Relaxed surfaces of YAlO3 (R-3c)

Miller indices refer to the conventional cell with roughly a = 5.3 Å, c = 12.6 Å. A slab's termination, or an adsorbate's site, needn't be the most stable one. Unless it was free, the lattice is the bulk crystal's, which may come from another functional.

A (11-20) slab (8 Al, 24 O and 8 Y atoms), relaxed in r2SCAN:
40
Lattice="5.1934 0 0 -0.1356 7.3912 0 0 0 25.4335" pbc="T T F"
O 0.824 3.765 7.83
O 4.166 7.322 7.83
O 2.563 1.848 8.46
Y -0.034 1.848 8.607
Al 2.793 0.06 8.843
Al 2.333 3.636 8.843
Y -0.102 5.543 8.764
O 2.495 5.543 8.929
O 1.1 0.175 9.743
O 4.026 3.521 9.743
O 3.648 0.16 10.435
O 1.477 3.536 10.435
O -0.102 5.543 11.071
Y 2.495 5.543 11.317
Al 5.095 3.706 11.395
Al -0.105 7.381 11.395
Y 2.563 1.848 11.454
O -0.034 1.848 11.694
O 3.532 3.891 12.42
O 1.458 7.196 12.42
O 0.936 3.891 13.014
O 4.054 7.196 13.014
O 2.563 1.848 13.739
Y -0.034 1.848 13.98
Al 2.498 3.706 14.039
Al 2.492 7.381 14.039
Y -0.102 5.543 14.116
O 2.495 5.543 14.362
O 1.051 0.16 14.998
O 4.074 3.536 14.998
O 3.696 0.175 15.69
O 1.429 3.521 15.69
O -0.102 5.543 16.505
Al 0.196 0.06 16.59
Al 4.93 3.636 16.59
Y 2.495 5.543 16.669
Y 2.563 1.848 16.826
O -0.034 1.848 16.973
O 3.421 3.765 17.603
O 1.569 7.322 17.603

A (01-15) slab (10 Al, 30 O and 10 Y atoms), relaxed in r2SCAN with the first 17 atoms held:
50
Lattice="5.2608 0 0 2.6304 8.6836 0 0 0 26.1881" pbc="T T F"
O 3.752 7.012 11.128
Al 2.63 8.481 11.518
O 4.14 1.266 11.907
Y 2.63 5.314 12.07
O 5.649 5.314 12.07
O 1.509 0.678 12.234
Al 2.63 2.147 12.623
O 3.752 3.616 13.013
Y 5.261 7.664 13.176
O 7.503 7.664 13.176
O 1.121 3.028 13.339
Al 5.261 4.497 13.728
O 4.14 5.966 14.118
O 3.019 1.33 14.281
Y 5.261 1.33 14.281
O 6.77 5.378 14.444
Al 2.63 6.847 14.833
O 7.57 8.651 7.471
O 2.972 4.876 7.669
Y 5.094 4.771 7.934
Al 5.165 1.436 8.321
O 0.977 2.866 8.358
O 4.913 6.842 8.687
Y 2.668 6.979 8.726
O 3.666 2.251 8.804
Al 2.537 3.738 9.127
O 6.685 5.158 9.695
O 0.422 0.652 9.872
Y 2.626 0.682 10.032
O 4.101 4.61 10.018
Al 5.26 6.146 10.428
O 6.413 7.602 10.739
O 2.216 2.881 10.874
Y 5.256 3.035 11.098
O 3.8 8.31 15.09
O 4.808 3.622 15.304
Y 2.569 3.581 15.395
O 6.444 7.775 15.602
Al 2.574 0.526 16.091
O 1.325 1.903 16.259
O 3.084 6.1 16.461
Y 5.304 6.122 16.733
O 4.101 1.479 16.806
Al 5.184 2.99 16.954
O 1.29 4.215 17.243
Y 2.589 8.241 17.49
O 4.745 8.16 17.548
O 4.041 4.149 17.846
Al 2.604 5.137 17.942
O 7.067 6.537 18.591
